Relaxed structures: P4/mmm K2PtCl4(100) on Fd-3m Ge(111)

2 cells of K2PtCl4(100) on 4 of Ge(111), with [010] along [1-21]; the film is strained by −0.6% and −1.2% in the plane and +0.6% along its normal. The learned potential PET-MAD placed the film on the substrate, for up to three pairs of terminations. DFT then relaxed up to 6 Å on each side of the interface, with the rest of the substrate held and the rest of the film rigid, and the same atoms of each slab alone.

The interface (24 Cl, 56 Ge, 4 H, 12 K and 6 Pt atoms), relaxed in r2SCAN+rVV10:
102
Lattice="0 6.9296 0 -8.0016 0 0 0 0 57.6" pbc="T T F"
H -5.991 1.156 6.873
H -1.99 1.156 6.873
H -7.991 4.621 6.873
H -3.99 4.621 6.873
Ge -5.992 1.157 8.415
Ge -1.992 1.157 8.415
Ge -7.993 4.622 8.415
Ge -3.992 4.622 8.415
Ge -7.994 2.312 9.194
Ge -3.993 2.312 9.194
Ge -5.993 5.776 9.194
Ge -1.992 5.776 9.194
Ge -7.994 2.311 11.639
Ge -3.993 2.311 11.639
Ge -5.994 5.775 11.639
Ge -1.993 5.775 11.639
Ge -7.995 0.001 12.461
Ge -3.994 0.001 12.461
Ge -5.994 3.465 12.461
Ge -1.994 3.465 12.461
Ge -4.001 0 14.91
Ge 0 0 14.91
Ge -6.001 3.465 14.91
Ge -2 3.465 14.91
Ge -6.001 1.155 15.727
Ge -2 1.155 15.727
Ge -4.001 4.62 15.727
Ge 0 4.62 15.727
Ge -6.001 1.155 18.177
Ge -2 1.155 18.177
Ge -4.001 4.62 18.177
Ge 0 4.62 18.177
Ge -4.001 2.31 18.994
Ge 0 2.31 18.994
Ge -6.001 5.775 18.994
Ge -2 5.775 18.994
Ge -4.001 2.31 21.444
Ge 0 2.31 21.444
Ge -6.001 5.775 21.444
Ge -2 5.775 21.444
Ge -4.001 0 22.26
Ge 0 0 22.26
Ge -6.001 3.465 22.26
Ge -2 3.465 22.26
Ge -5.999 3.396 24.647
Ge -1.998 3.383 24.651
Ge -3.988 6.82 24.782
Ge -0.009 6.82 24.782
Ge -5.999 1.103 25.471
Ge -1.998 1.109 25.533
Ge -3.995 4.425 25.597
Ge 0 4.425 25.599
Ge -5.999 1.794 27.809
Ge -1.998 1.799 27.894
Ge -3.988 3.26 27.915
Ge -0.009 3.259 27.918
Ge -3.975 5.603 28.516
Ge -0.018 5.602 28.517
Ge -5.997 6.702 29.308
Ge -1.996 6.725 29.413
K -5.983 3.082 30.881
Cl -3.838 1.369 32.03
Cl -0.126 1.37 32.03
Cl -3.805 4.665 32.063
Cl -0.156 4.667 32.063
K -5.981 6.463 33.598
Pt -3.893 3.002 33.67
Pt -0.068 3.003 33.67
K -1.98 6.484 33.774
Cl -7.958 1.361 35.301
Cl -4.002 1.361 35.301
Cl -7.971 4.624 35.321
Cl -3.988 4.623 35.321
K -5.98 2.981 37.158
K -1.979 2.981 37.158
Cl -7.98 1.349 39.024
Cl -3.979 1.349 39.024
Cl -7.98 4.612 39.024
Cl -3.98 4.612 39.024
Pt -7.98 2.981 40.665
Pt -3.979 2.981 40.665
K -5.98 6.446 40.665
K -1.979 6.446 40.665
Cl -7.98 1.349 42.307
Cl -3.979 1.349 42.307
Cl -7.98 4.613 42.307
Cl -3.98 4.613 42.307
K -5.98 2.981 44.172
K -1.979 2.981 44.172
Cl -7.972 1.345 45.999
Cl -3.989 1.347 46
Cl -7.97 4.613 46.002
Cl -3.988 4.617 45.999
Pt -7.955 2.979 47.647
Pt -4.001 2.984 47.646
K -5.981 6.448 47.643
K -1.983 6.448 47.602
Cl -7.953 1.326 49.277
Cl -4.024 1.335 49.279
Cl -7.942 4.63 49.277
Cl -4.017 4.635 49.277
K -1.981 2.983 50.713

The strained slab of P4/mmm K2PtCl4(100) alone (24 Cl, 12 K and 6 Pt atoms), relaxed in r2SCAN+rVV10:
42
Lattice="0 6.9296 0 -8.0016 0 0 0 0 33.6" pbc="T T F"
K -5.956 2.848 6.802
Cl -3.897 1.196 8.179
Cl -0.013 1.197 8.179
Cl -3.896 4.497 8.179
Cl -0.013 4.499 8.18
Pt -7.985 2.848 9.805
Pt -3.926 2.847 9.806
K -5.955 6.313 9.834
K -1.954 6.313 9.835
Cl -7.956 1.219 11.449
Cl -3.954 1.218 11.449
Cl -7.955 4.476 11.449
Cl -3.953 4.476 11.449
K -5.954 2.847 13.294
K -1.953 2.847 13.294
Cl -7.954 1.215 15.159
Cl -3.954 1.215 15.159
Cl -7.955 4.479 15.159
Cl -3.954 4.479 15.159
Pt -7.954 2.847 16.801
Pt -3.954 2.847 16.801
K -5.954 6.312 16.801
K -1.953 6.312 16.801
Cl -7.954 1.215 18.442
Cl -3.954 1.215 18.442
Cl -7.955 4.479 18.442
Cl -3.954 4.479 18.442
K -5.954 2.847 20.308
K -1.953 2.847 20.308
Cl -7.947 1.211 22.134
Cl -3.963 1.213 22.135
Cl -7.944 4.479 22.138
Cl -3.962 4.484 22.134
K -1.957 6.314 23.738
Pt -7.929 2.845 23.782
Pt -3.975 2.85 23.781
K -5.955 6.314 23.779
Cl -7.927 1.192 25.413
Cl -3.998 1.201 25.415
Cl -7.916 4.496 25.413
Cl -3.991 4.501 25.413
K -1.956 2.849 26.849
